Relaxed structures: bilayer TiTe5

The layers stand free in vacuum.

One layer alone (10 Te and 2 Ti atoms), relaxed in r2SCAN+rVV10:
12
Lattice="3.9048 0 0 0 13.6468 0 0 0 27" pbc="T T F"
Te 1.952 2.058 14.593
Te 1.952 4.765 14.593
Te 0 10.235 15.902
Ti 0 3.412 16.195
Te 1.952 7.755 16.539
Te 1.952 12.715 16.539
Te 0 0.933 17.686
Te 0 5.891 17.686
Ti 1.952 10.235 18.03
Te 1.952 3.412 18.323
Te 0 8.882 19.633
Te 0 11.589 19.633
